Relaxed structures from a DFT study of these cases:
- an O vacancy with added H near the interface of amorphous Al2O3 on amorphous InGaZnO4
- an O vacancy near the interface of amorphous Al2O3 on amorphous InGaZnO4

They can include metastable forms and reference structures, such as a clean host or a free molecule. Learned potentials proposed many of the starting structures, and made any amorphous part.

A periodic cell (Al52Ga20HIn20O157Zn20, charge +3), relaxed in r2SCAN:
270
Lattice="11 0 0 0 11 0 0 0 25.6374" pbc="T T T"
Ga 8.299 3.692 0.345
O 0.218 9.918 0.276
O 5.481 7.202 0.369
O 7.535 9.176 0.44
In 2.67 3.987 0.536
Zn 3.585 0.49 0.78
Ga 5.758 5.409 1.004
O 9.19 5.203 1.123
In 0.077 6.067 1.14
In 3.555 7.575 1.127
O 1.413 7.684 1.082
In 9.46 8.929 1.092
O 5.973 3.291 1.192
O 3.898 5.423 1.374
O 3.066 2.223 1.613
O 9.011 2.559 1.631
O 3.281 9.736 1.646
Zn 10.916 2.897 1.709
O 0.406 0.935 1.792
Zn 1.432 9.743 1.897
Zn 6.881 10.223 1.93
O 1.018 4.42 2.146
O 5.357 0.325 2.189
Ga 5.768 2.069 2.519
O 9.738 7.434 2.552
O 8.789 10.413 2.567
O 6.469 5.681 2.793
Zn 8.517 5.745 2.889
Ga 10.341 0.277 3.113
O 4.411 7.739 3.122
Ga 2.84 2.021 3.425
Zn 8.744 2.84 3.516
O 0.374 9.69 3.527
In 4.282 9.9 3.559
O 1.186 6.691 3.675
O 7.084 1.904 3.803
O 4.592 2.696 3.844
Zn 5.04 4.724 3.917
O 6.391 9.519 3.914
Ga 1.367 4.831 3.972
Ga 10.819 7.886 3.997
O 2.872 0.351 4.157
O 9.298 4.505 4.235
O 1.551 2.934 4.317
Zn 3.009 7.075 4.34
In 6.188 7.408 4.26
O 9.88 1.403 4.46
In 7.759 0.043 4.625
O 3.232 5.124 4.564
Zn 1.607 10.116 5.035
O 8.011 6.972 5.091
O 3.071 8.837 5.161
Ga 5.699 2.394 5.474
O 6.207 4.197 5.454
Zn 0.044 2.731 5.627
O 10.771 8.049 5.79
O 0.809 4.812 5.855
In 8.28 5.016 5.947
O 5.137 6.836 6.047
O 8.982 10.126 5.963
O 6.616 0.939 6.133
In 2.743 3.968 6.352
O 4.116 2.273 6.535
Zn 0.342 6.428 6.741
In 8.79 8.192 6.763
O 1.021 10.646 6.802
In 3.982 8.24 6.998
Zn 2.775 0.834 7.076
O 9.721 2.48 7.129
O 1.46 2.444 7.15
In 10.004 0.36 7.284
Zn 5.64 5.351 7.319
O 9.463 6.221 7.408
O 4.239 10.33 7.388
O 1.883 7.516 7.599
O 7.424 4.421 7.759
O 7.013 8.784 7.819
Ga 0.94 9.1 7.844
In 6.377 10.825 7.875
O 3.981 4.476 7.974
In 8.024 2.563 8.543
Ga 4.345 2.686 8.503
O 10.206 8.917 8.48
O 8.346 0.363 8.595
O 6.013 1.9 8.675
In 0.231 3.067 8.756
Zn 8.498 5.533 9.015
O 3.288 1.14 9.074
O 4.237 8.259 9.116
O 5.945 6.048 9.246
O 10.848 1.002 9.333
Ga 3.867 10.152 9.298
O 1.97 9.672 9.35
O 9.447 3.86 9.629
Zn 2.27 7.523 9.601
In 6.336 8.092 9.668
Zn 1.584 0.484 9.948
O 1.645 3.917 9.988
O 5.625 10.42 9.994
Ga 9.997 7.962 10.099
O 8.325 7.093 10.219
Ga 4.7 5.245 10.313
O 4.492 3.379 10.368
O 0.478 6.947 10.398
In 9.275 0.247 10.568
Zn 5.937 1.497 10.607
O 7.88 1.829 10.725
O 3.191 6.326 10.782
Ga 2.821 2.999 11.157
O 9.72 9.369 11.316
O 2.072 1.385 11.55
In 1.2 5.338 11.603
In 9.153 3.137 11.674
O 3.444 9.303 11.76
O 5.417 5.872 12.006
Zn 7.494 6.384 11.977
Ga 4.241 7.46 11.96
O 5.954 8.396 11.985
Zn 5.109 10.3 12.206
O 5.133 1.223 12.302
O 0.005 3.612 12.287
O 10.039 1.019 12.492
O 8.112 4.684 12.497
O 2.773 4.153 12.574
Ga 0.859 1.272 12.887
Ga 9.811 8.925 13.117
Ga 2.315 9.106 13.227
O 8.328 7.747 13.306
Zn 4.324 4.838 13.397
O 0.563 8.287 13.391
O 3.246 7.347 13.486
O 0.527 5.619 13.62
Ga 5.921 2.017 13.706
O 1.525 10.759 13.742
O 7.78 2.203 13.789
Ga 6.699 8.447 13.797
O 5.85 3.83 14.053
Al 0.063 3.982 14.078
Al 7.72 4.068 14.097
O 6.281 10.197 14.061
O 0.741 2.324 14.362
Al 0.656 7 14.616
O 9.527 10 14.586
In 9.327 1.117 14.74
O 9.42 3.811 14.851
O 7.45 5.558 15.113
O 3.087 9.248 15.077
O 5.716 7.598 15.239
O 4.087 5.689 15.336
Al 3.609 7.51 15.295
O 5.325 1.443 15.403
Al 1.895 10.48 15.459
O 10.241 7.299 15.614
O 1.957 6.771 15.739
Al 6.202 10.928 15.661
O 3.037 3.376 15.796
Al 5.781 5.69 15.816
O 0.666 4.243 15.97
Al 8.688 6.525 15.978
Al 1.386 2.487 16.064
Al 2.424 5.038 16.068
Al 9.831 9.034 16.082
O 7.842 0.347 16.218
O 2.224 0.951 16.29
O 8.177 8.253 16.323
O 0.506 9.705 16.304
Al 4.585 2.772 16.38
O 10.514 1.89 16.567
Al 9.834 3.623 16.646
O 5.707 4.114 16.793
O 5.555 9.757 16.824
Al 6.513 8.196 16.903
O 8.093 2.91 17.229
O 9.001 5.233 17.203
O 3.934 7.653 17.306
O 6.619 6.377 17.399
Al 7.266 4.426 17.574
Al 7.91 1.248 17.723
Al 4.204 9.284 17.845
O 2.789 10.193 17.843
O 4.263 1.957 17.909
O 2.415 5.215 17.865
O 1.558 2.582 18.044
Al 1.034 9.624 17.99
Al 2.635 1.057 18.109
Al 2.705 6.872 18.34
O 10.134 9.163 18.418
O 10.396 3.61 18.47
O 1.325 7.96 18.496
O 6.482 0.634 18.623
Al 10.877 1.808 18.557
O 6.756 8.507 18.694
O 0.846 0.206 18.787
O 9.277 0.893 18.778
Al 1.188 4.26 18.775
Al 7.209 6.796 19.136
Al 9.441 5.056 19.164
Al 10.658 7.55 19.183
O 7.499 4.776 19.309
O 0.198 5.788 19.313
O 8.966 6.859 19.305
Al 5.087 1.592 19.432
Al 6.402 10.062 19.592
Al 9.458 10.345 19.593
O 4.625 9.326 19.686
O 3.339 0.952 19.92
O 3.44 6.739 19.972
O 0.458 1.921 20.385
O 5.982 2.851 20.43
O 1.969 4.119 20.436
O 5.997 6.396 20.397
O 7.947 10.109 20.447
Al 0.991 0.215 20.639
Al 6.293 4.659 20.845
Al 4.859 7.734 20.81
O 5.592 0.323 20.875
O 9.741 4.626 20.878
O 10.98 7.78 20.928
O 2.106 9.752 20.852
Al 3.772 10.512 20.864
O 10.426 10.464 21.019
Al 2.929 5.457 21.099
Al 10.828 5.995 21.378
Al 1.253 2.918 21.541
Al 6.611 1.685 21.68
Al 1.63 8.146 21.664
O 6.208 8.598 21.744
O 4.412 4.682 21.787
O 1.583 6.265 21.964
O 3.578 8.097 22.091
Al 7.573 9.615 22.088
O 8.335 2.1 22.188
Al 9.141 3.717 22.243
O 7.411 4.627 22.271
O 1.049 0.466 22.484
O 2.674 2.496 22.631
O 0.04 3.491 22.663
O 9.645 6.285 22.814
Al 10.583 10.408 22.793
O 3.796 10.752 22.84
Al 4.202 3.358 22.943
H 6.852 7.519 22.906
O 9.059 9.245 22.942
O 5.469 2.076 22.994
O 7.109 0.106 23.058
O 0.587 8.796 23.245
Al 2.435 0.889 23.389
Al 9.97 7.842 23.434
Al 3.856 8.977 23.56
Al 5.42 0.193 23.741
Al 8.386 1.242 23.795
Al 7.928 5.5 23.751
O 7.232 7.221 23.79
O 9.943 0.482 24.152
O 9.198 4.153 24.154
O 5.404 9.407 24.261
Al 0.003 3.909 24.357
O 4.272 3.639 24.674
O 2.778 8.438 24.759
O 7.486 2.2 24.938
O 2.062 0.58 25.026
O 1.111 5.046 25.106
Al 6.457 8.251 25.083
Al 1.036 8.479 25.096
O 5.029 0.981 25.22
Al 5.721 2.623 25.159
O 6.978 4.929 25.221
O 10.313 7.638 25.163
O 0.237 2.539 25.389
Al 0.343 0.761 25.565

A periodic cell (Al52Ga20HIn20O157Zn20, charge +1), relaxed in r2SCAN:
270
Lattice="11 0 0 0 11 0 0 0 25.6374" pbc="T T T"
O 7.591 9.478 0.244
O 0.307 9.889 0.192
Ga 8.273 3.76 0.302
In 2.545 3.919 0.505
O 5.635 7.132 0.581
Zn 6.988 0.268 0.704
Zn 3.58 0.517 0.706
Ga 5.668 5.249 1.089
O 8.919 5.338 1.083
O 1.367 7.709 1.142
In 9.447 9.084 1.052
O 5.836 3.202 1.162
In 10.918 6.118 1.186
In 3.529 7.468 1.159
O 3.816 5.34 1.347
O 3.074 2.18 1.643
O 9.074 2.665 1.583
Zn 10.976 2.864 1.621
O 3.344 9.77 1.586
O 0.396 0.939 1.712
Zn 1.462 9.657 1.829
O 0.905 4.447 2.183
O 5.803 0.275 2.324
O 8.79 10.602 2.438
O 9.644 7.529 2.532
Ga 5.792 2.103 2.576
O 6.376 5.549 2.855
Zn 8.423 5.807 2.962
Ga 10.364 0.292 3.083
O 4.296 7.673 3.118
Ga 2.836 2.017 3.444
Zn 8.853 2.874 3.494
O 0.394 9.718 3.484
In 4.265 9.863 3.492
O 1.063 6.707 3.697
O 7.171 2.065 3.798
O 4.59 2.669 3.89
Zn 4.979 4.685 3.981
Ga 1.33 4.862 3.973
Ga 10.74 7.966 3.969
O 2.886 0.339 4.126
In 7.375 10.913 4.125
O 9.345 4.548 4.246
Zn 2.873 7.102 4.328
In 6.029 7.311 4.319
O 1.623 2.997 4.367
O 6.028 9.378 4.445
O 10.105 1.466 4.468
O 3.197 5.173 4.573
O 7.926 6.881 5.001
Zn 1.59 10.184 5.037
O 2.954 8.834 5.136
Ga 5.689 2.416 5.515
O 6.169 4.217 5.522
O 8.767 10.058 5.465
Zn 0.113 2.957 5.666
O 10.65 8.119 5.767
O 6.562 0.882 5.925
O 0.838 4.912 5.896
In 8.281 4.971 5.966
O 5.034 6.824 6.134
In 2.774 4.051 6.398
In 9.758 0.552 6.471
O 4.116 2.327 6.591
In 8.662 8.236 6.591
Zn 0.279 6.536 6.747
O 0.815 10.754 6.725
O 9.69 2.639 7
In 3.865 8.302 6.953
Zn 2.708 0.937 7.124
O 1.468 2.53 7.186
O 4.12 10.408 7.317
Zn 5.64 5.397 7.376
O 9.394 6.3 7.389
O 1.731 7.692 7.614
In 6.335 10.82 7.66
O 7.406 4.439 7.792
O 7.022 8.81 7.787
Ga 0.801 9.304 7.899
O 3.991 4.516 8.031
O 8.42 0.415 8.123
In 8.068 2.554 8.492
O 6.061 1.876 8.628
Ga 4.4 2.721 8.553
O 10.1 9.05 8.618
In 0.235 3.056 8.817
Zn 8.512 5.522 9.024
O 3.311 1.183 9.138
O 4.179 8.336 9.059
Ga 3.858 10.234 9.227
O 5.924 6.121 9.268
O 1.935 9.778 9.352
O 10.931 1.122 9.547
O 9.411 3.805 9.624
Zn 2.249 7.622 9.583
In 6.296 8.156 9.655
O 5.686 10.393 9.805
O 1.716 3.904 9.985
In 9.343 10.914 9.964
Zn 1.624 0.521 10.145
Ga 9.982 7.902 10.133
O 8.312 7.073 10.225
Ga 4.696 5.29 10.34
O 4.558 3.423 10.375
O 0.491 6.937 10.376
Zn 6.097 1.269 10.538
O 8.05 1.489 10.572
O 3.202 6.421 10.763
Ga 2.896 3.002 11.169
O 9.761 9.374 11.298
In 1.258 5.353 11.573
O 2.178 1.415 11.717
In 9.163 2.844 11.686
O 3.388 9.378 11.823
O 5.438 5.937 12.016
Zn 7.524 6.278 11.959
Ga 4.228 7.521 11.973
O 5.899 8.492 11.955
O 10.935 3.726 12.143
O 5.23 1.229 12.23
O 8.125 4.536 12.394
Zn 5.018 10.335 12.377
O 2.86 4.238 12.507
O 10.139 1.135 12.781
Ga 0.96 1.316 13.075
Ga 9.804 8.924 13.091
O 8.309 7.738 13.21
Ga 2.29 9.14 13.314
Zn 4.355 4.901 13.43
O 0.561 8.274 13.41
O 3.262 7.372 13.508
Ga 5.946 2.05 13.671
O 0.651 5.59 13.664
O 7.801 2.209 13.787
Ga 6.702 8.44 13.758
Al 10.994 4.004 13.886
O 1.517 10.775 13.912
O 5.874 3.85 14.018
Al 7.76 4.079 14.059
O 6.269 10.197 14.054
O 1.003 2.638 14.335
Al 0.678 6.982 14.645
O 9.491 9.925 14.579
In 9.313 1.054 14.774
O 9.482 3.898 14.837
O 7.469 5.594 15.038
O 3.113 9.255 15.108
O 5.742 7.629 15.222
O 4.138 5.717 15.349
Al 3.657 7.529 15.319
O 5.329 1.457 15.355
O 10.228 7.239 15.597
Al 1.938 10.458 15.643
Al 6.201 10.941 15.652
Al 5.837 5.706 15.829
O 1.99 6.792 15.767
O 3.07 3.425 15.855
Al 8.674 6.481 16.031
Al 9.833 8.975 16.049
Al 1.388 2.551 16.096
Al 2.498 5.081 16.134
O 7.844 0.295 16.219
O 2.238 1.023 16.292
O 10.528 1.888 16.401
Al 4.613 2.777 16.378
O 0.712 4.283 16.417
O 8.201 8.231 16.363
O 0.466 9.679 16.375
Al 9.842 3.583 16.674
O 5.756 4.11 16.768
O 5.549 9.777 16.796
Al 6.522 8.229 16.925
O 8.082 2.806 17.212
O 8.925 5.147 17.202
O 3.972 7.699 17.31
O 6.63 6.405 17.374
Al 7.29 4.314 17.614
O 2.725 10.196 17.71
Al 7.937 1.155 17.758
Al 4.196 9.35 17.826
O 4.318 1.938 17.89
O 2.61 5.255 17.911
Al 2.648 1.08 18.116
O 1.526 2.535 18.113
Al 0.972 9.586 18.083
Al 2.756 6.925 18.364
O 10.281 3.481 18.537
Al 1.124 4.33 18.478
O 6.516 0.564 18.646
O 1.372 7.964 18.599
O 10.17 9.079 18.551
Al 10.9 1.793 18.75
O 6.745 8.515 18.719
O 9.34 0.811 18.77
O 0.85 0.165 18.902
O 0.098 5.747 18.88
Al 7.204 6.786 19.123
Al 9.451 5.025 19.234
O 7.455 4.732 19.331
Al 10.669 7.428 19.266
Al 5.15 1.57 19.428
O 8.928 6.819 19.354
O 4.559 9.384 19.631
Al 9.502 10.293 19.665
Al 6.412 10.006 19.765
O 3.329 0.968 19.855
O 3.449 6.841 20.017
O 1.86 4.254 20.296
O 5.942 6.398 20.331
O 0.437 1.874 20.529
O 5.96 2.834 20.465
O 8.006 10.189 20.522
Al 4.892 7.799 20.699
Al 0.981 0.151 20.766
Al 6.157 4.64 20.778
Al 3.8 10.602 20.847
O 5.554 0.391 20.851
O 2.159 9.722 20.914
O 9.749 4.679 20.971
Al 2.92 5.474 21.013
O 0.054 7.452 21.006
O 10.465 10.295 21.111
Al 1.329 3.015 21.448
O 6.188 8.805 21.456
O 4.348 4.628 21.682
Al 6.576 1.665 21.832
Al 0.046 5.744 21.814
Al 1.564 8.139 21.77
O 1.83 6.309 22.131
Al 7.599 9.607 22.14
O 3.694 8.181 22.208
O 8.225 2.354 22.264
O 7.128 4.895 22.318
Al 8.81 4.233 22.419
O 2.719 2.381 22.451
H 3.727 9.128 22.508
O 1.016 0.388 22.578
O 0.53 4.011 22.641
O 3.883 10.803 22.736
Al 4.118 3.355 22.907
Al 10.599 10.203 22.913
O 6.957 0.073 23.001
O 9.05 9.047 23.014
O 5.58 2.393 23.122
O 9.774 5.913 23.098
Al 2.496 0.803 23.307
O 0.776 8.807 23.292
Al 6.417 5.81 23.711
Al 9.252 7.423 23.786
Al 4.315 7.515 23.822
Al 5.365 10.736 23.779
Al 8.716 1.738 23.872
O 9.99 0.524 24.184
O 9.322 3.54 24.19
O 7.55 7.138 24.214
Al 0.109 3.938 24.319
O 5.358 9.022 24.269
O 4.028 3.482 24.672
O 2.868 7.828 24.773
O 2.19 0.521 24.972
Al 5.697 2.634 25.006
Al 1.07 8.311 25.017
O 6.63 4.601 25.068
O 5.195 0.781 25.21
O 7.495 1.954 25.167
O 0.975 5.151 25.229
O 10.262 7.635 25.234
O 0.602 2.566 25.32
Al 6.591 8.214 25.258
Al 0.467 0.729 25.484

A periodic cell (Al52Ga20HIn20O157Zn20, charge +1), relaxed in r2SCAN:
270
Lattice="11 0 0 0 11 0 0 0 25.6374" pbc="T T T"
Ga 8.19 3.672 0.224
O 7.603 9.485 0.241
O 0.315 9.91 0.2
H 8.515 6.103 0.379
In 2.549 3.934 0.478
Zn 6.888 0.219 0.676
Zn 3.552 0.548 0.68
O 5.727 7.162 0.651
O 8.867 5.408 0.962
In 9.462 9.127 1.041
Ga 5.666 5.265 1.091
In 3.614 7.527 1.08
O 1.444 7.763 1.118
O 5.859 3.199 1.154
O 3.817 5.379 1.299
In 0.059 6.187 1.254
O 3.059 2.207 1.636
O 9.066 2.854 1.609
Zn 10.978 2.872 1.603
O 3.372 9.804 1.567
O 0.346 0.957 1.705
Zn 1.492 9.692 1.824
O 0.882 4.454 2.202
O 5.803 0.279 2.337
O 9.661 7.5 2.513
O 8.815 10.577 2.486
Ga 5.829 2.107 2.58
O 6.4 5.539 2.859
Ga 10.38 0.294 3.117
Zn 8.402 5.915 3.104
O 4.316 7.694 3.089
Ga 2.86 2.028 3.44
Zn 8.863 2.891 3.534
O 0.416 9.714 3.477
In 4.287 9.88 3.477
O 1.06 6.704 3.628
O 7.202 2.045 3.798
O 4.616 2.67 3.886
Zn 5.006 4.688 4.008
Ga 1.337 4.859 3.983
Ga 10.755 7.973 3.964
O 2.888 0.339 4.099
O 9.344 4.586 4.244
In 7.404 10.908 4.161
Zn 2.877 7.111 4.261
In 6.011 7.331 4.344
O 1.647 2.998 4.374
O 10.114 1.477 4.492
O 6.035 9.392 4.46
O 3.207 5.185 4.555
O 7.922 6.885 5
Zn 1.615 10.182 5.039
O 2.963 8.82 5.118
Ga 5.689 2.405 5.536
O 6.192 4.199 5.534
O 8.794 10.069 5.514
Zn 0.126 2.935 5.674
O 10.656 8.091 5.751
O 6.579 0.883 5.946
O 0.84 4.913 5.88
In 8.293 4.958 5.999
O 5.032 6.807 6.143
In 2.777 4.045 6.385
In 9.768 0.558 6.547
O 4.104 2.315 6.579
In 8.693 8.245 6.64
O 0.831 10.745 6.721
Zn 0.287 6.526 6.762
O 9.668 2.661 7.002
In 3.857 8.29 6.951
Zn 2.703 0.924 7.125
O 1.461 2.535 7.187
O 4.12 10.391 7.315
Zn 5.637 5.397 7.407
O 9.402 6.281 7.391
O 1.738 7.677 7.607
In 6.339 10.816 7.683
O 7.404 4.446 7.819
O 7.011 8.796 7.785
Ga 0.803 9.291 7.899
O 3.98 4.503 8.02
O 8.416 0.415 8.189
In 8.055 2.562 8.529
O 6.044 1.882 8.63
Ga 4.379 2.715 8.559
O 10.093 9.001 8.56
In 0.228 3.063 8.821
Zn 8.521 5.521 9.049
O 3.301 1.169 9.115
O 4.175 8.321 9.057
Ga 3.853 10.213 9.23
O 5.906 6.111 9.286
O 1.928 9.759 9.349
O 10.925 1.089 9.452
O 9.424 3.814 9.649
Zn 2.237 7.591 9.586
In 6.29 8.149 9.663
O 5.678 10.395 9.807
O 1.686 3.901 10.011
Zn 1.613 0.52 10.101
Ga 9.975 7.906 10.108
In 9.325 10.99 10.082
O 8.302 7.081 10.22
O 4.525 3.415 10.381
Ga 4.683 5.281 10.366
O 0.469 6.916 10.361
Zn 6.061 1.284 10.55
O 8.012 1.56 10.595
O 3.187 6.403 10.771
Ga 2.869 3.002 11.198
O 9.758 9.369 11.278
In 1.198 5.33 11.605
O 2.153 1.395 11.68
In 9.161 2.881 11.741
O 3.384 9.365 11.804
O 5.425 5.93 12.03
Zn 7.515 6.302 11.973
Ga 4.218 7.511 11.97
O 5.894 8.484 11.952
O 5.191 1.225 12.236
O 10.945 3.681 12.258
O 8.101 4.561 12.399
Zn 4.996 10.327 12.39
O 2.833 4.229 12.537
O 10.093 1.046 12.688
Ga 0.91 1.261 13.014
Ga 9.797 8.943 13.087
O 8.301 7.762 13.204
Ga 2.283 9.123 13.299
Zn 4.343 4.892 13.44
O 0.542 8.275 13.395
O 3.249 7.365 13.5
O 0.6 5.611 13.645
Ga 5.925 2.038 13.675
O 7.783 2.19 13.736
Ga 6.691 8.444 13.765
O 1.512 10.75 13.883
O 5.866 3.839 14.022
Al 0.054 3.998 14.054
Al 7.738 4.073 14.056
O 6.247 10.198 14.055
O 0.955 2.494 14.328
Al 0.653 6.993 14.639
O 9.489 9.947 14.576
In 9.306 1.076 14.76
O 9.427 3.81 14.835
O 7.463 5.592 15.037
O 3.114 9.249 15.089
O 5.735 7.62 15.218
O 4.124 5.708 15.337
Al 3.644 7.523 15.315
O 5.319 1.457 15.366
O 10.208 7.247 15.598
Al 1.936 10.449 15.619
O 1.975 6.79 15.745
Al 6.184 10.938 15.661
O 3.065 3.405 15.814
Al 5.825 5.704 15.826
Al 8.65 6.497 16.042
Al 9.828 8.986 16.046
Al 1.398 2.519 16.071
O 0.661 4.265 16.078
Al 2.447 5.055 16.07
O 7.828 0.317 16.208
O 2.241 0.998 16.299
O 8.188 8.254 16.347
Al 4.596 2.774 16.393
O 0.467 9.675 16.358
O 10.523 1.873 16.462
Al 9.817 3.577 16.662
O 5.742 4.114 16.776
O 5.534 9.764 16.795
Al 6.517 8.232 16.924
O 8.074 2.817 17.234
O 8.932 5.153 17.196
O 3.963 7.674 17.285
O 6.651 6.404 17.367
Al 7.281 4.331 17.619
O 2.73 10.171 17.708
Al 7.908 1.158 17.761
O 2.517 5.211 17.844
Al 4.19 9.319 17.841
O 4.292 1.943 17.909
Al 2.636 1.056 18.129
O 1.534 2.574 18.06
Al 0.982 9.584 18.067
Al 2.726 6.88 18.31
O 10.318 3.513 18.504
O 6.491 0.556 18.644
Al 1.157 4.303 18.633
O 1.369 7.951 18.556
O 10.185 9.092 18.553
Al 10.887 1.788 18.653
O 6.758 8.519 18.708
O 0.867 0.193 18.846
O 9.324 0.817 18.756
O 0.125 5.743 18.922
Al 7.213 6.803 19.134
Al 9.458 5.045 19.224
O 7.468 4.742 19.335
O 8.947 6.836 19.344
Al 10.701 7.442 19.284
Al 5.114 1.538 19.448
O 4.563 9.358 19.635
Al 9.491 10.303 19.649
Al 6.397 9.989 19.774
O 3.339 0.906 19.877
O 3.449 6.749 19.925
O 1.898 4.23 20.337
O 5.946 6.405 20.328
O 0.447 1.9 20.464
O 5.94 2.838 20.457
O 8.002 10.193 20.511
Al 0.989 0.178 20.724
Al 4.845 7.776 20.716
Al 6.159 4.653 20.778
O 5.574 0.375 20.872
O 2.116 9.74 20.889
Al 3.781 10.51 20.928
O 9.748 4.708 20.965
Al 2.942 5.488 21.043
O 0.119 7.476 21.016
O 10.458 10.341 21.085
Al 1.301 2.998 21.473
O 6.206 8.793 21.463
O 4.377 4.645 21.703
Al 6.571 1.682 21.797
Al 0.054 5.771 21.81
Al 1.701 8.14 21.791
O 3.664 8.107 22.054
Al 7.604 9.621 22.127
O 8.224 2.366 22.229
O 1.82 6.256 22.163
O 7.14 4.912 22.322
Al 8.816 4.229 22.405
O 1.006 0.437 22.549
O 2.701 2.426 22.473
O 0.464 3.98 22.646
O 3.885 10.907 22.749
Al 4.125 3.361 22.898
Al 10.623 10.213 22.869
O 7.012 0.112 23.018
O 9.058 9.056 22.999
O 5.59 2.394 23.122
O 9.802 5.924 23.116
Al 2.486 0.832 23.297
O 0.784 8.825 23.285
Al 4.292 7.723 23.645
Al 6.408 5.858 23.689
Al 5.359 10.787 23.727
Al 8.659 1.669 23.816
Al 9.306 7.454 23.77
O 9.982 0.516 24.169
O 9.278 3.536 24.191
Al 0.063 3.957 24.324
O 7.629 7.106 24.303
O 5.402 9.087 24.255
O 4.031 3.476 24.67
O 2.904 7.919 24.733
O 2.16 0.552 24.964
Al 5.667 2.62 24.997
Al 1.11 8.365 24.997
O 6.623 4.633 25.069
O 5.188 0.788 25.209
O 7.483 1.937 25.159
Al 6.595 8.226 25.233
O 0.57 2.583 25.32
O 0.952 5.155 25.254
O 10.281 7.64 25.263
Al 0.439 0.747 25.463
